Relaxed structures from a DFT study of interstitial H near the interface of amorphous Al2O3 on β-Ga2O3(-201)

They can include metastable forms and reference structures, such as a clean host or a free molecule. Learned potentials proposed many of the starting structures, and made any amorphous part.

A periodic cell (Al48Ga60HO162, charge +1), relaxed in HSE06:
271
Lattice="10.5862 0 0 0.3246 10.5813 0 0 0 25.3893" pbc="T T T"
Al 0.472 9.952 0.028
Ga 3.567 6.676 0.124
Ga 5.963 8.862 0.062
Ga 9.884 2.288 0.329
Ga 1.695 4.231 0.444
Ga 7.89 0.174 0.462
O 5.533 6.82 0.655
O 3.384 4.882 0.781
O 7.601 9.101 1.002
O 0.994 2.67 1.072
O 0.404 5.516 1.067
O 4.759 9.951 1.109
O 9.623 0.487 1.18
O 3.889 1.922 1.235
O 6.224 4.022 1.172
O 8.389 6.133 1.169
O 6.658 1.435 1.259
O 2.639 7.693 1.298
O 10.496 8.496 1.313
O 1.856 10.429 1.319
O 8.83 3.393 1.431
Ga 4.346 3.779 2.07
Ga 2.076 1.61 2.237
Ga 6.543 5.805 2.179
Ga 8.696 8.038 2.171
Ga 3.211 9.29 2.187
Ga 1.046 7.2 2.266
Ga 5.074 0.809 2.42
Ga 7.289 2.878 2.485
Ga 9.423 4.943 2.484
Ga 10.855 10.116 2.635
O 2.768 3.237 3.128
O 4.932 5.335 3.103
O 7.111 7.387 3.125
O 3.326 0.397 3.295
O 5.516 2.538 3.331
O 9.899 6.718 3.259
O 7.683 4.645 3.38
O 2.087 6.031 3.42
O 4.316 8.176 3.381
O 1.499 8.836 3.411
O 9.252 9.461 3.424
O 0.636 1.083 3.481
O 6.469 10.261 3.494
O 8.345 1.759 3.598
O 10.546 3.921 3.572
Ga 3.783 6.511 3.972
Ga 5.989 8.555 4.027
Ga 1.677 4.363 4.083
Ga 7.8 0.103 4.17
Ga 10.024 2.263 4.167
Ga 9.77 6.882 5.144
Ga 3.208 0.525 5.167
Ga 5.392 2.648 5.201
Ga 7.585 4.758 5.256
Ga 1.395 8.956 5.266
O 4.915 0.955 5.7
O 7.095 3.067 5.739
O 9.294 5.199 5.717
O 0.872 7.272 5.724
O 3.093 9.423 5.723
O 4.24 3.843 5.942
O 1.516 4.487 5.937
O 6.425 5.962 5.947
O 3.685 6.607 5.861
O 8.621 8.056 5.947
O 5.877 8.708 5.895
O 7.699 0.254 6
O 2.076 1.717 5.967
O 9.887 2.388 6.004
O 10.805 10.167 5.983
Ga 0.516 1.137 6.998
Ga 8.119 2.026 7.029
Ga 2.694 3.256 6.984
Ga 10.305 4.143 7.003
Ga 4.864 5.386 6.954
Ga 1.909 6.235 6.967
Ga 7.065 7.494 6.969
Ga 4.11 8.357 6.95
Ga 9.244 9.589 6.998
Ga 6.267 10.489 6.984
O 2.529 7.793 7.937
O 9.325 0.78 8.008
O 6.55 1.454 7.996
O 0.929 2.906 7.998
O 8.732 3.585 7.999
O 3.118 5.031 7.988
O 0.355 5.67 7.994
O 5.286 7.131 7.975
O 7.466 9.232 7.992
O 4.718 9.904 7.963
O 1.56 0.06 8.208
O 3.74 2.189 8.202
O 5.91 4.318 8.204
O 8.101 6.421 8.208
O 10.287 8.519 8.213
Ga 3.249 0.511 8.77
Ga 5.413 2.652 8.798
Ga 7.585 4.767 8.814
Ga 9.787 6.852 8.801
Ga 1.391 8.965 8.78
Ga 9.207 0.908 9.872
Ga 0.801 3.043 9.865
Ga 2.992 5.151 9.866
Ga 5.182 7.252 9.851
Ga 7.358 9.361 9.863
O 0.321 1.353 10.397
O 2.505 3.466 10.395
O 4.687 5.582 10.423
O 6.875 7.68 10.413
O 9.051 9.803 10.405
O 3.132 0.636 10.623
O 8.048 2.111 10.633
O 10.225 4.237 10.631
O 4.016 8.438 10.617
O 1.267 9.089 10.632
O 6.196 10.57 10.611
O 5.305 2.771 10.655
O 7.482 4.892 10.673
O 1.838 6.338 10.664
O 9.678 6.989 10.66
Ga 1.36 0.281 11.632
Ga 6.488 1.529 11.647
Ga 4.648 9.985 11.624
Ga 3.539 2.413 11.667
Ga 8.673 3.657 11.659
Ga 5.704 4.532 11.714
Ga 0.265 5.766 11.686
Ga 7.896 6.633 11.717
Ga 2.463 7.874 11.662
Ga 10.09 8.737 11.669
O 1.985 1.817 12.628
O 10.705 10.295 12.618
O 4.735 1.176 12.713
O 6.932 3.301 12.734
O 4.127 3.966 12.655
O 6.323 6.075 12.697
O 8.525 8.183 12.655
O 2.879 9.614 12.664
O 7.524 0.45 12.836
O 9.717 2.582 12.832
O 9.122 5.419 12.772
O 0.685 7.541 12.782
O 5.685 8.917 12.832
O 1.301 4.681 12.851
O 3.466 6.848 12.947
Ga 9.22 0.906 13.35
Ga 0.823 3.005 13.39
Ga 7.367 9.358 13.413
Ga 2.967 5.155 13.455
Ga 5.162 7.278 13.462
Al 2.792 9.736 14.433
Al 4.668 1.213 14.518
Al 6.886 3.381 14.532
Al 9.14 5.495 14.597
Al 0.556 7.649 14.596
O 4.448 10.156 14.94
O 6.295 1.761 14.998
O 1.294 0.244 15.146
O 8.542 3.876 15.075
O 0.188 5.982 15.113
O 9.082 0.986 15.185
O 0.735 2.908 15.215
O 5.665 4.528 15.207
O 2.158 8.242 15.153
O 2.876 5.046 15.261
O 8.015 6.678 15.314
O 5.342 7.378 15.306
O 7.264 9.495 15.254
O 3.525 2.309 15.36
O 9.982 8.762 15.397
Al 6.434 6.07 15.906
Al 1.853 1.713 16.003
Al 7.307 0.677 16.108
Al 4.057 3.901 16.098
Al 9.642 2.732 16.206
Al 5.562 9.058 16.16
Al 10.493 10.36 16.171
Al 1.36 5.168 16.442
Al 8.452 8.303 16.418
Al 2.332 8.322 16.953
O 5.641 0.13 17.061
O 0.102 1.374 17.121
O 7.969 2.257 17.072
O 10.481 4.178 17.175
O 8.714 10.212 17.236
O 1.499 6.797 17.346
O 6.746 8.09 17.336
O 3.942 9.053 17.255
O 2.65 4.196 17.43
O 6.915 5.259 17.388
O 2.598 1.037 17.544
O 1.028 9.457 17.455
O 5.086 3.531 17.669
O 9.296 7.205 17.702
Al 4.087 0.145 17.904
Al 6.967 3.417 18.074
Al 1.073 0.429 18.274
Al 8.189 5.962 18.352
Al 3.806 4.138 18.72
Al 0.31 7.437 18.673
Al 7.774 0.557 18.804
Al 10.2 4.119 18.899
O 8.451 4.275 18.971
Al 6.619 8.289 19.101
O 6.61 1.937 19.169
O 10.686 5.758 19.545
O 2.091 7.927 19.63
O 4.351 0.461 19.66
O 4.159 5.581 19.669
O 7.463 6.819 19.719
O 4.915 8.357 19.714
O 7.525 9.65 19.708
O 1.137 0.189 19.949
O 9.108 0.696 19.903
O 0.432 2.888 19.857
O 10.281 8.591 19.922
O 3.474 2.964 20.001
Al 3.595 7.197 20.101
Al 5.196 2.091 20.266
Al 1.915 3.077 20.798
Al 1.21 9.121 20.828
Al 4.388 9.73 20.779
Al 10.499 1.289 20.89
Al 9.039 9.618 20.852
O 5.795 3.745 20.981
Al 5.01 5.32 21.333
Al 0.306 5.827 21.286
Al 7.972 6.504 21.385
O 1.645 4.666 21.657
O 9.224 5.248 21.841
O 4.074 6.891 21.794
O 2.896 9.443 21.765
O 1.55 1.841 21.943
O 8.61 8.042 21.932
O 10.58 10.249 21.918
O 5.383 1.51 21.97
O 0.874 7.325 21.992
O 6.392 6.26 22.081
O 5.509 9.345 22.09
O 9.474 2.215 22.247
O 8.124 10.538 22.348
Al 6.136 0.105 22.717
Al 5.598 3.17 22.756
O 4.279 4.451 22.782
Al 5.456 7.669 22.781
Al 8.881 3.745 22.897
Al 2.623 4.763 23.147
Al 9.256 0.646 23.209
O 7.186 3.719 23.505
Al 3.085 9.428 23.544
Al 1.709 1.736 23.659
Al 0.933 7.392 23.712
Al 8.601 8.317 23.671
O 6.875 7.952 24.02
O 3.025 0.55 24.097
O 2.042 3.421 24.142
O 2.164 6.153 24.186
O 9.834 7.051 24.245
O 4.253 8.154 24.206
O 1.522 8.951 24.265
O 0.227 1.036 24.357
O 5.26 2.458 24.407
O 9.739 4.145 24.42
O 9.412 9.735 24.414
O 6.127 10.54 24.465
O 8.255 1.68 24.694
Al 4.451 1.033 25.119
Al 6.819 2.877 25.146
Al 9.587 5.66 25.303
H 6.074 6.524 25.294

A periodic cell (Al48Ga60HO162, net moment 1 μB), relaxed in HSE06:
271
Lattice="10.5862 0 0 0.3246 10.5813 0 0 0 25.3893" pbc="T T T"
Al 0.464 9.937 0.027
Ga 5.978 8.698 0.127
Ga 3.722 6.631 0.191
Ga 7.841 0.152 0.427
Ga 9.88 2.253 0.359
Ga 1.676 4.245 0.433
O 5.465 6.984 0.831
O 3.352 4.851 0.858
O 7.617 9.085 1.033
O 0.991 2.671 1.077
O 0.387 5.517 1.079
O 4.77 9.963 1.106
O 9.601 0.468 1.176
O 3.887 1.911 1.244
O 6.208 4.02 1.164
O 8.392 6.139 1.175
O 6.656 1.44 1.262
O 2.638 7.671 1.272
O 10.499 8.493 1.314
O 1.854 10.423 1.316
O 8.82 3.389 1.418
Ga 6.466 5.894 2.036
Ga 4.338 3.762 2.098
Ga 3.225 9.263 2.15
Ga 2.081 1.602 2.232
Ga 1.058 7.185 2.235
Ga 8.699 8.03 2.191
Ga 5.069 0.796 2.421
Ga 7.274 2.905 2.482
Ga 9.39 4.952 2.481
Ga 10.856 10.106 2.627
O 4.944 5.313 3.128
O 2.766 3.205 3.173
O 7.132 7.371 3.166
O 3.32 0.386 3.299
O 5.51 2.527 3.339
O 9.903 6.719 3.264
O 7.673 4.641 3.365
O 2.08 6.03 3.434
O 4.294 8.19 3.424
O 1.497 8.827 3.407
O 9.265 9.458 3.448
O 0.627 1.079 3.479
O 6.462 10.259 3.51
O 8.33 1.769 3.601
O 10.528 3.928 3.573
Ga 3.79 6.498 3.957
Ga 5.992 8.541 4.017
Ga 1.664 4.358 4.073
Ga 7.8 0.105 4.157
Ga 10.014 2.265 4.151
Ga 9.768 6.879 5.135
Ga 3.204 0.517 5.157
Ga 5.389 2.644 5.199
Ga 7.572 4.766 5.215
Ga 1.395 8.949 5.249
O 4.905 0.955 5.716
O 9.277 5.204 5.727
O 0.862 7.275 5.742
O 7.086 3.079 5.751
O 3.078 9.429 5.75
O 1.508 4.482 5.938
O 3.681 6.6 5.867
O 5.876 8.704 5.901
O 7.699 0.253 5.998
O 2.077 1.706 5.979
O 9.884 2.384 6
O 4.24 3.833 5.958
O 6.426 5.954 5.964
O 8.626 8.048 5.962
O 10.81 10.157 5.994
Ga 4.109 8.349 6.943
Ga 0.515 1.131 6.99
Ga 8.116 2.025 7.017
Ga 2.69 3.249 6.98
Ga 10.3 4.141 6.99
Ga 4.862 5.38 6.95
Ga 1.911 6.23 6.96
Ga 7.065 7.488 6.964
Ga 9.245 9.585 6.99
Ga 6.265 10.48 6.976
O 9.324 0.778 8.008
O 6.551 1.448 8
O 0.926 2.902 7.999
O 8.736 3.575 8.008
O 3.113 5.025 7.993
O 0.355 5.662 8
O 5.285 7.126 7.981
O 2.533 7.782 7.952
O 7.466 9.23 7.995
O 4.721 9.894 7.974
O 1.552 0.062 8.226
O 3.732 2.188 8.217
O 5.902 4.318 8.22
O 8.095 6.422 8.224
O 10.281 8.521 8.228
Ga 3.249 0.504 8.765
Ga 5.412 2.645 8.794
Ga 7.585 4.761 8.807
Ga 9.787 6.847 8.796
Ga 1.392 8.959 8.776
Ga 5.183 7.247 9.848
Ga 9.207 0.904 9.866
Ga 0.801 3.038 9.859
Ga 2.992 5.146 9.863
Ga 7.359 9.357 9.859
O 0.317 1.353 10.408
O 2.501 3.464 10.405
O 4.683 5.581 10.434
O 6.872 7.68 10.424
O 9.049 9.803 10.416
O 3.134 0.629 10.627
O 8.051 2.102 10.642
O 10.229 4.229 10.64
O 4.019 8.43 10.628
O 1.269 9.082 10.636
O 6.2 10.563 10.621
O 5.307 2.764 10.658
O 7.484 4.886 10.675
O 1.841 6.33 10.675
O 9.681 6.983 10.663
Ga 1.362 0.275 11.629
Ga 6.49 1.522 11.649
Ga 4.651 9.978 11.627
Ga 3.541 2.406 11.665
Ga 8.675 3.651 11.66
Ga 5.707 4.525 11.712
Ga 0.267 5.76 11.688
Ga 7.899 6.627 11.714
Ga 2.465 7.868 11.666
Ga 10.093 8.731 11.668
O 1.989 1.809 12.633
O 10.708 10.288 12.622
O 4.737 1.171 12.718
O 6.935 3.296 12.74
O 4.131 3.958 12.66
O 6.327 6.068 12.7
O 8.529 8.176 12.659
O 2.881 9.608 12.67
O 7.525 0.446 12.845
O 9.718 2.578 12.84
O 9.125 5.415 12.776
O 0.688 7.536 12.789
O 5.687 8.911 12.841
O 1.302 4.676 12.861
O 3.469 6.843 12.958
Ga 9.223 0.899 13.351
Ga 0.827 2.997 13.393
Ga 7.371 9.351 13.417
Ga 2.971 5.147 13.459
Ga 5.167 7.27 13.466
Al 2.796 9.729 14.438
Al 4.672 1.206 14.522
Al 6.891 3.376 14.537
Al 9.146 5.491 14.599
Al 0.562 7.642 14.602
O 4.452 10.15 14.943
O 6.299 1.756 15.002
O 1.299 0.239 15.148
O 8.549 3.872 15.078
O 0.193 5.975 15.118
O 9.089 0.978 15.188
O 0.741 2.902 15.22
O 5.673 4.524 15.214
O 2.163 8.236 15.161
O 2.882 5.037 15.266
O 8.022 6.672 15.319
O 5.349 7.371 15.311
O 7.269 9.489 15.258
O 3.531 2.303 15.365
O 9.988 8.755 15.404
Al 6.442 6.066 15.917
Al 1.858 1.705 16.01
Al 7.311 0.671 16.115
Al 4.064 3.894 16.107
Al 9.648 2.727 16.211
Al 5.569 9.051 16.166
Al 10.501 10.354 16.175
Al 1.368 5.16 16.45
Al 8.46 8.295 16.43
Al 2.337 8.314 16.964
O 5.643 0.123 17.061
O 0.111 1.37 17.123
O 7.975 2.255 17.066
O 10.492 4.17 17.184
O 8.721 10.205 17.238
O 1.504 6.788 17.347
O 6.753 8.081 17.342
O 3.949 9.043 17.256
O 2.662 4.188 17.436
O 6.927 5.251 17.395
O 2.604 1.027 17.548
O 1.038 9.457 17.455
O 5.096 3.521 17.672
O 9.308 7.194 17.708
Al 4.092 0.132 17.913
Al 6.976 3.404 18.081
Al 1.076 0.424 18.286
Al 8.203 5.949 18.362
Al 3.816 4.12 18.731
Al 0.325 7.422 18.691
Al 7.787 0.539 18.818
Al 10.213 4.107 18.913
O 8.462 4.258 18.973
Al 6.627 8.272 19.113
O 6.62 1.92 19.169
O 10.696 5.746 19.555
O 2.101 7.905 19.628
O 4.363 0.439 19.664
O 4.175 5.564 19.672
O 7.476 6.805 19.724
O 4.921 8.338 19.712
O 7.542 9.634 19.706
O 9.13 0.687 19.897
O 0.451 2.874 19.858
O 10.299 8.586 19.922
O 1.155 0.176 19.956
O 3.48 2.94 20.003
Al 3.605 7.179 20.121
Al 5.207 2.058 20.278
Al 1.926 3.062 20.813
Al 1.226 9.105 20.846
Al 4.412 9.709 20.796
Al 10.515 1.274 20.905
Al 9.054 9.607 20.867
O 5.788 3.715 20.99
Al 5.03 5.307 21.339
Al 0.317 5.82 21.302
Al 7.984 6.499 21.398
O 1.661 4.656 21.658
O 9.233 5.237 21.838
O 4.084 6.858 21.806
O 2.912 9.426 21.765
O 8.64 8.034 21.924
O 10.594 10.241 21.919
O 5.403 1.465 21.974
O 1.561 1.827 21.955
O 0.894 7.32 22.001
O 6.403 6.242 22.077
O 5.541 9.313 22.082
O 9.488 2.209 22.245
O 8.142 10.539 22.332
Al 6.157 0.058 22.752
Al 5.617 3.116 22.764
O 4.284 4.415 22.787
Al 5.472 7.644 22.839
Al 8.888 3.736 22.908
Al 9.261 0.645 23.22
Al 2.615 4.764 23.169
O 7.189 3.692 23.496
Al 3.095 9.415 23.557
Al 1.73 1.719 23.678
Al 0.955 7.372 23.733
Al 8.616 8.306 23.67
O 6.911 7.971 23.992
O 3.048 0.536 24.102
O 2.056 3.404 24.147
H 4.687 5.531 24.207
O 2.125 6.108 24.218
O 9.844 7.05 24.243
O 4.267 8.188 24.19
O 1.518 8.95 24.257
O 0.235 1.026 24.361
O 5.269 2.416 24.409
O 9.742 4.16 24.413
O 9.414 9.731 24.406
O 6.193 10.501 24.504
O 8.264 1.674 24.688
Al 4.485 0.969 25.15
Al 6.817 2.87 25.159
Al 9.576 5.667 25.303

A periodic cell (Al48Ga60HO162, net moment 1 μB), relaxed in HSE06:
271
Lattice="10.5862 0 0 0.3246 10.5813 0 0 0 25.3893" pbc="T T T"
Al 0.461 9.938 0.026
Ga 5.968 8.71 0.108
Ga 3.681 6.643 0.188
Ga 7.839 0.151 0.427
Ga 9.873 2.255 0.353
Ga 1.679 4.234 0.444
O 5.456 6.974 0.824
O 3.353 4.853 0.851
O 7.606 9.084 1.027
O 0.984 2.665 1.081
O 0.391 5.514 1.071
O 4.763 9.962 1.106
O 9.597 0.468 1.175
O 3.882 1.912 1.244
O 6.207 4.019 1.161
O 8.39 6.136 1.172
O 6.651 1.436 1.262
O 2.624 7.679 1.281
O 10.491 8.492 1.315
O 1.848 10.423 1.319
O 8.82 3.386 1.423
Ga 6.47 5.88 2.046
Ga 4.333 3.762 2.093
Ga 2.075 1.599 2.235
Ga 1.048 7.187 2.244
Ga 8.692 8.03 2.183
Ga 3.218 9.269 2.156
Ga 5.066 0.795 2.419
Ga 7.271 2.899 2.479
Ga 9.387 4.948 2.48
Ga 10.848 10.106 2.627
O 4.94 5.312 3.127
O 2.76 3.206 3.169
O 7.124 7.37 3.157
O 3.316 0.385 3.3
O 5.507 2.527 3.337
O 9.898 6.716 3.263
O 7.667 4.641 3.363
O 2.076 6.029 3.434
O 4.291 8.186 3.418
O 1.489 8.829 3.41
O 9.256 9.456 3.445
O 0.621 1.077 3.481
O 6.457 10.258 3.51
O 8.325 1.767 3.602
O 10.525 3.927 3.574
Ga 3.785 6.497 3.957
Ga 5.987 8.54 4.016
Ga 1.661 4.357 4.074
Ga 7.794 0.104 4.158
Ga 10.009 2.264 4.151
Ga 9.764 6.878 5.136
Ga 3.201 0.517 5.158
Ga 5.386 2.644 5.198
Ga 7.569 4.764 5.216
Ga 1.39 8.949 5.252
O 4.902 0.955 5.714
O 7.082 3.078 5.749
O 9.274 5.202 5.725
O 0.859 7.274 5.74
O 3.076 9.427 5.747
O 1.505 4.481 5.939
O 3.678 6.599 5.866
O 5.872 8.703 5.899
O 7.695 0.252 5.998
O 2.073 1.706 5.977
O 9.88 2.384 6
O 4.237 3.833 5.956
O 6.422 5.954 5.961
O 8.621 8.048 5.96
O 10.805 10.158 5.994
Ga 4.859 5.38 6.949
Ga 4.106 8.348 6.943
Ga 0.511 1.131 6.991
Ga 8.113 2.025 7.017
Ga 2.687 3.248 6.98
Ga 10.296 4.14 6.991
Ga 1.907 6.229 6.96
Ga 7.061 7.487 6.963
Ga 9.241 9.585 6.991
Ga 6.262 10.481 6.976
O 2.53 7.782 7.95
O 9.32 0.777 8.008
O 6.548 1.447 7.999
O 0.923 2.901 7.999
O 8.732 3.575 8.007
O 3.111 5.024 7.992
O 0.351 5.662 7.999
O 5.282 7.125 7.98
O 7.463 9.229 7.994
O 4.718 9.894 7.972
O 1.55 0.061 8.223
O 3.73 2.187 8.215
O 5.9 4.317 8.218
O 8.092 6.421 8.221
O 10.278 8.52 8.225
Ga 3.246 0.504 8.765
Ga 5.41 2.645 8.793
Ga 7.582 4.761 8.807
Ga 9.784 6.847 8.796
Ga 1.389 8.959 8.775
Ga 5.181 7.247 9.848
Ga 9.206 0.904 9.866
Ga 0.799 3.038 9.859
Ga 2.991 5.146 9.863
Ga 7.358 9.357 9.859
O 0.316 1.351 10.405
O 2.5 3.464 10.403
O 4.682 5.581 10.432
O 6.871 7.679 10.421
O 9.048 9.802 10.414
O 3.133 0.629 10.626
O 8.049 2.103 10.64
O 10.227 4.23 10.639
O 4.018 8.43 10.627
O 1.267 9.082 10.635
O 6.198 10.563 10.619
O 5.305 2.764 10.657
O 7.483 4.886 10.674
O 1.84 6.33 10.673
O 9.679 6.983 10.662
Ga 1.361 0.275 11.629
Ga 6.489 1.522 11.649
Ga 4.65 9.978 11.627
Ga 3.54 2.406 11.665
Ga 8.674 3.651 11.659
Ga 5.706 4.525 11.712
Ga 0.266 5.76 11.687
Ga 7.897 6.627 11.713
Ga 2.464 7.868 11.666
Ga 10.092 8.731 11.667
O 1.987 1.809 12.63
O 10.707 10.288 12.62
O 4.736 1.17 12.716
O 6.935 3.296 12.739
O 4.129 3.959 12.658
O 6.326 6.068 12.699
O 8.528 8.177 12.658
O 2.88 9.607 12.669
O 7.525 0.445 12.842
O 9.718 2.577 12.837
O 9.125 5.416 12.774
O 0.688 7.536 12.788
O 5.687 8.91 12.839
O 1.302 4.676 12.859
O 3.468 6.843 12.956
Ga 9.222 0.899 13.351
Ga 0.826 2.998 13.392
Ga 7.37 9.351 13.417
Ga 2.97 5.147 13.458
Ga 5.167 7.27 13.466
Al 2.796 9.729 14.438
Al 4.672 1.206 14.521
Al 6.893 3.376 14.537
Al 9.147 5.492 14.597
Al 0.563 7.643 14.602
O 4.452 10.149 14.94
O 6.3 1.756 14.998
O 1.3 0.24 15.146
O 8.551 3.873 15.073
O 0.194 5.975 15.117
O 9.09 0.977 15.187
O 0.741 2.902 15.218
O 5.674 4.525 15.213
O 2.164 8.236 15.16
O 2.883 5.038 15.265
O 8.022 6.673 15.318
O 5.35 7.37 15.31
O 7.271 9.488 15.258
O 3.531 2.303 15.363
O 9.989 8.755 15.404
Al 6.444 6.066 15.918
Al 1.858 1.706 16.009
Al 7.312 0.673 16.115
Al 4.065 3.893 16.106
Al 9.649 2.729 16.21
Al 5.57 9.051 16.165
Al 10.503 10.355 16.174
Al 1.37 5.16 16.449
Al 8.461 8.294 16.43
Al 2.339 8.314 16.964
O 5.642 0.123 17.056
O 0.111 1.371 17.122
O 7.975 2.261 17.056
O 10.494 4.17 17.183
O 8.72 10.207 17.239
O 1.505 6.788 17.348
O 6.753 8.08 17.341
O 3.951 9.043 17.255
O 2.664 4.186 17.434
O 6.93 5.249 17.393
O 2.605 1.027 17.546
O 1.04 9.458 17.454
O 5.098 3.519 17.67
O 9.309 7.193 17.708
Al 4.093 0.132 17.91
Al 6.978 3.402 18.081
Al 1.078 0.426 18.285
Al 8.206 5.945 18.361
Al 3.817 4.116 18.73
Al 0.326 7.418 18.692
Al 7.789 0.529 18.82
Al 10.217 4.104 18.913
O 8.466 4.254 18.971
Al 6.625 8.265 19.113
O 6.624 1.909 19.158
O 10.694 5.745 19.557
O 2.103 7.903 19.63
O 4.366 0.434 19.66
O 4.169 5.559 19.673
O 7.477 6.801 19.722
O 4.92 8.331 19.715
O 7.543 9.626 19.708
O 9.131 0.682 19.899
O 0.455 2.873 19.86
O 10.302 8.583 19.923
O 1.156 0.176 19.955
O 3.481 2.934 19.999
Al 3.604 7.173 20.128
Al 5.214 2.058 20.272
Al 1.932 3.066 20.819
Al 1.228 9.105 20.843
Al 4.414 9.706 20.793
Al 10.517 1.274 20.904
Al 9.056 9.601 20.867
O 5.812 3.709 20.967
Al 5.022 5.286 21.34
Al 0.312 5.817 21.305
Al 7.978 6.492 21.396
O 1.65 4.656 21.666
O 9.228 5.232 21.838
O 4.08 6.849 21.813
O 2.913 9.427 21.764
O 8.642 8.025 21.922
O 10.596 10.238 21.92
O 5.402 1.462 21.968
O 1.558 1.827 21.957
O 0.895 7.315 22.003
O 6.398 6.234 22.073
O 5.541 9.307 22.08
O 9.484 2.205 22.244
O 8.141 10.53 22.333
Al 6.154 0.055 22.746
O 4.26 4.369 22.733
Al 5.599 3.118 22.755
Al 5.468 7.634 22.835
Al 8.878 3.731 22.904
Al 9.26 0.641 23.216
Al 2.634 4.761 23.162
O 7.179 3.689 23.491
Al 3.095 9.424 23.554
Al 1.723 1.728 23.679
Al 0.97 7.371 23.733
Al 8.62 8.3 23.667
O 6.912 7.967 23.99
O 3.041 0.543 24.103
O 2.041 3.416 24.151
O 2.182 6.13 24.211
O 9.857 7.045 24.243
O 4.268 8.202 24.195
O 1.521 8.952 24.26
O 0.23 1.028 24.361
O 5.261 2.416 24.407
O 9.73 4.152 24.414
O 9.414 9.727 24.407
O 6.183 10.502 24.499
H 5.173 5.823 24.567
O 8.256 1.671 24.687
Al 4.479 0.974 25.147
Al 6.809 2.87 25.148
Al 9.577 5.662 25.3
